Relaxed structures: Pm-3m LuPd(100) on R3c LiTaO3(11-20)

7 cells of LuPd(100) on 2 of LiTaO3(11-20), with [021] along [2-201]; the film is strained by +3.5% and −2.8% in the plane and +0.0% along its normal. The learned potential PET-MAD placed the film on the substrate, for up to three pairs of terminations. DFT then relaxed up to 6 Å on each side of the interface, with the rest of the substrate held and the rest of the film rigid, and the same atoms of each slab alone.

The strained slab of Pm-3m LuPd(100) alone (28 Lu and 28 Pd atoms), relaxed in r2SCAN+rVV10:
56
Lattice="0.6605 7.4462 0 -10.9072 0 0 0 0 25.6" pbc="T T F"
Lu -8.244 0.605 7.028
Lu -5.033 1.668 7.028
Lu -1.823 2.732 7.028
Lu -9.519 3.796 7.028
Lu -6.308 4.86 7.028
Lu -3.098 5.923 7.028
Lu 0.113 6.987 7.028
Pd -2.791 0.605 8.517
Pd -10.488 1.669 8.517
Pd -7.277 2.732 8.517
Pd -4.066 3.796 8.517
Pd -0.855 4.86 8.517
Pd -8.552 5.924 8.517
Pd -5.341 6.987 8.517
Lu -8.246 0.606 10.357
Lu -5.035 1.67 10.357
Lu -1.825 2.733 10.357
Lu -9.521 3.797 10.357
Lu -6.311 4.861 10.357
Lu -3.1 5.925 10.357
Lu 0.111 6.988 10.357
Pd -2.793 0.606 12.02
Pd -10.49 1.67 12.02
Pd -7.279 2.734 12.02
Pd -4.068 3.797 12.02
Pd -0.858 4.861 12.02
Pd -8.554 5.925 12.02
Pd -5.343 6.989 12.02
Lu -8.247 0.606 13.717
Lu -5.036 1.67 13.717
Lu -1.825 2.734 13.717
Lu -9.522 3.797 13.717
Lu -6.311 4.861 13.717
Lu -3.101 5.925 13.717
Lu 0.11 6.989 13.717
Pd -2.793 0.603 15.394
Pd -10.489 1.666 15.394
Pd -7.279 2.73 15.394
Pd -4.068 3.794 15.394
Pd -0.857 4.857 15.394
Pd -8.554 5.921 15.394
Pd -5.343 6.985 15.394
Lu -8.244 0.599 17.157
Lu -5.033 1.663 17.157
Lu -1.822 2.726 17.157
Lu -9.519 3.79 17.157
Lu -6.308 4.854 17.157
Lu -3.097 5.918 17.157
Lu 0.113 6.981 17.157
Pd -2.791 0.599 18.586
Pd -10.488 1.663 18.586
Pd -7.277 2.727 18.586
Pd -4.066 3.791 18.586
Pd -0.856 4.854 18.586
Pd -8.552 5.918 18.586
Pd -5.341 6.982 18.586

The strained slab of Pm-3m LuPd(100) alone (28 Lu and 28 Pd atoms), relaxed in r2SCAN+rVV10:
56
Lattice="0.6605 7.4462 0 -10.9072 0 0 0 0 25.6" pbc="T T F"
Pd -8.53 0.515 7.104
Pd -5.32 1.581 7.104
Pd -2.108 2.643 7.104
Pd -9.804 3.705 7.104
Pd -6.594 4.771 7.104
Pd -3.386 5.838 7.105
Pd -0.174 6.9 7.104
Lu -3.077 0.516 8.476
Lu 0.133 1.581 8.476
Lu -7.563 2.644 8.478
Lu -4.351 3.707 8.478
Lu -1.141 4.771 8.474
Lu -8.839 5.835 8.476
Lu -5.627 6.899 8.478
Pd -8.532 0.517 10.214
Pd -5.32 1.58 10.213
Pd -2.108 2.645 10.209
Pd -9.807 3.709 10.211
Pd -6.596 4.772 10.215
Pd -3.385 5.835 10.211
Pd -0.176 6.899 10.208
Lu -3.079 0.518 11.89
Lu 0.131 1.581 11.89
Lu -7.565 2.645 11.89
Lu -4.354 3.709 11.89
Lu -1.144 4.772 11.89
Lu -8.84 5.836 11.89
Lu -5.63 6.9 11.89
Pd -8.533 0.518 13.588
Pd -5.322 1.581 13.588
Pd -2.112 2.645 13.588
Pd -9.808 3.709 13.588
Pd -6.597 4.772 13.588
Pd -3.387 5.836 13.588
Pd -0.176 6.9 13.588
Lu -3.077 0.518 15.256
Lu 0.134 1.582 15.256
Lu -7.563 2.646 15.256
Lu -4.352 3.709 15.256
Lu -1.141 4.773 15.256
Lu -8.838 5.837 15.256
Lu -5.627 6.9 15.256
Pd -8.53 0.514 17.044
Pd -5.319 1.578 17.044
Pd -2.108 2.642 17.044
Pd -9.805 3.705 17.044
Pd -6.594 4.769 17.044
Pd -3.383 5.833 17.044
Pd -0.173 6.897 17.044
Lu -3.074 0.513 18.589
Lu 0.137 1.577 18.589
Lu -7.56 2.641 18.589
Lu -4.349 3.705 18.589
Lu -1.139 4.769 18.589
Lu -8.835 5.832 18.589
Lu -5.624 6.896 18.589
